Relaxed surfaces of GeFe4Ni15 (Cm)

Miller indices refer to the conventional cell with roughly a = 7.1 Å, b = 7.0 Å, c = 18.0 Å, beta = 101.2°. A slab's termination, or an adsorbate's site, needn't be the most stable one. Unless it was free, the lattice is the bulk crystal's, which may come from another functional.

A (001) slab (8 Fe, 2 Ge and 30 Ni atoms, net moment 41.7 μB), relaxed in RPBE with the first 24 atoms held:
40
Lattice="5.0698 0 0 -0.0385 5.0697 0 0 0 30.3016" pbc="T T F"
Ni 0.636 1.892 10.7
Fe 3.174 1.881 10.697
Fe 0.609 4.427 10.722
Ni 3.144 4.419 10.7
Ni 1.911 0.621 12.487
Ni 4.445 0.62 12.488
Ni 1.892 3.154 12.49
Ni 4.425 3.154 12.487
Ni 0.634 1.887 14.269
Fe 3.168 1.887 14.29
Fe 0.615 4.421 14.286
Ni 3.149 4.421 14.269
Ni 4.446 0.619 16.024
Ni 1.892 3.154 16.027
Ni 1.911 0.619 16.05
Ni 4.427 3.154 16.05
Ni 0.634 1.884 17.823
Ni 3.171 1.885 17.848
Ni 0.614 4.422 17.846
Ni 3.152 4.421 17.823
Ni 1.91 0.613 19.607
Fe 4.441 0.624 19.593
Fe 1.897 3.149 19.568
Ni 4.432 3.155 19.607
Ge 0.615 4.421 7.051
Ni 0.632 1.886 7.164
Fe 3.166 1.889 7.164
Ni 3.15 4.424 7.164
Ni 1.913 0.624 8.921
Ni 4.439 0.626 8.922
Ni 1.897 3.149 8.922
Ni 4.422 3.151 8.921
Ni 0.632 1.882 21.382
Ni 3.176 1.88 21.381
Ni 0.61 4.426 21.381
Ni 3.154 4.423 21.382
Ni 1.913 0.618 23.136
Fe 4.448 0.617 23.133
Ni 4.428 3.152 23.136
Ge 1.893 3.153 23.245

A (001) slab with O added as an adsorbate (8 Fe, 2 Ge, 30 Ni and 1 O atoms, net moment 41.5 μB), relaxed in RPBE with the first 32 atoms held:
41
Lattice="5.0698 0 0 -0.0385 5.0697 0 0 0 30.3016" pbc="T T F"
Ge 1.893 3.153 5.807
Ni 1.913 0.618 5.916
Fe 4.448 0.617 5.919
Ni 4.428 3.152 5.916
Ni 0.632 1.882 7.669
Ni 3.176 1.88 7.671
Ni 0.61 4.426 7.671
Ni 3.154 4.423 7.669
Ni 1.91 0.613 9.445
Ni 4.432 3.155 9.445
Fe 4.441 0.624 9.458
Fe 1.897 3.149 9.484
Ni 0.634 1.884 11.228
Ni 3.171 1.885 11.203
Ni 0.614 4.422 11.206
Ni 3.152 4.421 11.228
Ni 1.911 0.619 13.001
Ni 4.446 0.619 13.027
Ni 1.892 3.154 13.025
Ni 4.427 3.154 13.001
Ni 0.634 1.887 14.783
Fe 3.168 1.887 14.762
Fe 0.615 4.421 14.765
Ni 3.149 4.421 14.783
Ni 1.911 0.621 16.564
Ni 4.445 0.62 16.563
Ni 1.892 3.154 16.561
Ni 4.425 3.154 16.564
Fe 0.609 4.427 18.329
Ni 0.636 1.892 18.351
Fe 3.174 1.881 18.354
Ni 3.144 4.419 18.351
Ni 4.451 0.615 20.047
Ni 1.917 0.631 20.148
Ni 1.898 3.147 20.11
Ni 4.415 3.148 20.148
Ni 0.497 1.699 21.972
Fe 2.99 2.064 21.999
Ge 0.83 4.207 21.974
Ni 3.336 4.559 21.972
O 4.039 1.023 23.045

A (001) slab with O added as an adsorbate (8 Fe, 2 Ge, 30 Ni and 1 O atoms, net moment 41.6 μB), relaxed in RPBE with the first 32 atoms held:
41
Lattice="5.0698 0 0 -0.0385 5.0697 0 0 0 30.3016" pbc="T T F"
Ge 0.615 4.421 5.801
Ni 0.632 1.886 5.914
Fe 3.166 1.889 5.914
Ni 3.15 4.424 5.914
Ni 1.913 0.624 7.671
Ni 4.439 0.626 7.672
Ni 1.897 3.149 7.672
Ni 4.422 3.151 7.671
Fe 3.174 1.881 9.447
Ni 0.636 1.892 9.45
Fe 0.609 4.427 9.472
Ni 3.144 4.419 9.45
Ni 1.911 0.621 11.237
Ni 4.445 0.62 11.238
Ni 1.892 3.154 11.24
Ni 4.425 3.154 11.237
Ni 0.634 1.887 13.019
Fe 3.168 1.887 13.04
Fe 0.615 4.421 13.036
Ni 3.149 4.421 13.019
Ni 1.911 0.619 14.8
Ni 4.446 0.619 14.774
Ni 1.892 3.154 14.777
Ni 4.427 3.154 14.8
Ni 0.634 1.884 16.573
Ni 3.171 1.885 16.598
Ni 0.614 4.422 16.596
Ni 3.152 4.421 16.573
Fe 4.441 0.624 18.343
Fe 1.897 3.149 18.318
Ni 1.91 0.613 18.357
Ni 4.432 3.155 18.357
Ni 3.177 1.878 20.112
Ni 0.62 4.416 20.05
Ni 0.625 1.879 20.151
Ni 3.157 4.431 20.151
Ni 1.779 0.436 21.972
Fe 4.273 0.791 21.993
Ge 2.104 2.943 21.968
Ni 4.609 3.287 21.972
O 0.211 4.822 23.042

A (001) slab with O added as an adsorbate (8 Fe, 2 Ge, 30 Ni and 1 O atoms, net moment 40.8 μB), relaxed in RPBE with the first 32 atoms held:
41
Lattice="5.0698 0 0 -0.0385 5.0697 0 0 0 30.3016" pbc="T T F"
Ge 1.893 3.153 5.807
Ni 1.913 0.618 5.916
Fe 4.448 0.617 5.919
Ni 4.428 3.152 5.916
Ni 0.632 1.882 7.669
Ni 3.176 1.88 7.671
Ni 0.61 4.426 7.671
Ni 3.154 4.423 7.669
Ni 1.91 0.613 9.445
Ni 4.432 3.155 9.445
Fe 4.441 0.624 9.458
Fe 1.897 3.149 9.484
Ni 0.634 1.884 11.228
Ni 3.171 1.885 11.203
Ni 0.614 4.422 11.206
Ni 3.152 4.421 11.228
Ni 1.911 0.619 13.001
Ni 4.446 0.619 13.027
Ni 1.892 3.154 13.025
Ni 4.427 3.154 13.001
Ni 0.634 1.887 14.783
Fe 3.168 1.887 14.762
Fe 0.615 4.421 14.765
Ni 3.149 4.421 14.783
Ni 1.911 0.621 16.564
Ni 4.445 0.62 16.563
Ni 1.892 3.154 16.561
Ni 4.425 3.154 16.564
Fe 0.609 4.427 18.329
Ni 0.636 1.892 18.351
Fe 3.174 1.881 18.354
Ni 3.144 4.419 18.351
Ni 1.925 0.625 20.114
Ni 4.43 0.625 20.115
Ni 1.919 3.153 20.121
Ni 4.4 3.153 20.122
Ni 0.636 1.87 21.826
Ge 0.615 4.359 21.887
Fe 3.171 1.907 21.997
Ni 3.152 4.407 21.998
O 3.171 0.752 23.272

A (001) slab with CO added as an adsorbate (1 C, 8 Fe, 2 Ge, 30 Ni and 1 O atoms, net moment 40.1 μB), relaxed in RPBE with the first 32 atoms held:
42
Lattice="5.0698 0 0 -0.0385 5.0697 0 0 0 30.3016" pbc="T T F"
Ge 0.615 4.421 5.801
Ni 0.632 1.886 5.914
Fe 3.166 1.889 5.914
Ni 3.15 4.424 5.914
Ni 1.913 0.624 7.671
Ni 4.439 0.626 7.672
Ni 1.897 3.149 7.672
Ni 4.422 3.151 7.671
Fe 3.174 1.881 9.447
Ni 0.636 1.892 9.45
Fe 0.609 4.427 9.472
Ni 3.144 4.419 9.45
Ni 1.911 0.621 11.237
Ni 4.445 0.62 11.238
Ni 1.892 3.154 11.24
Ni 4.425 3.154 11.237
Ni 0.634 1.887 13.019
Fe 3.168 1.887 13.04
Fe 0.615 4.421 13.036
Ni 3.149 4.421 13.019
Ni 1.911 0.619 14.8
Ni 4.446 0.619 14.774
Ni 1.892 3.154 14.777
Ni 4.427 3.154 14.8
Ni 0.634 1.884 16.573
Ni 3.171 1.885 16.598
Ni 0.614 4.422 16.596
Ni 3.152 4.421 16.573
Fe 4.441 0.624 18.343
Fe 1.897 3.149 18.318
Ni 1.91 0.613 18.357
Ni 4.432 3.155 18.357
Ni 0.628 1.878 20.126
Ni 3.179 1.876 20.124
Ni 0.606 4.43 20.125
Ni 3.158 4.428 20.126
Ni 1.913 0.62 21.886
Fe 4.448 0.618 21.949
Ge 1.891 3.155 21.926
Ni 4.426 3.152 21.886
C 4.429 0.636 23.747
O 4.417 0.648 24.912
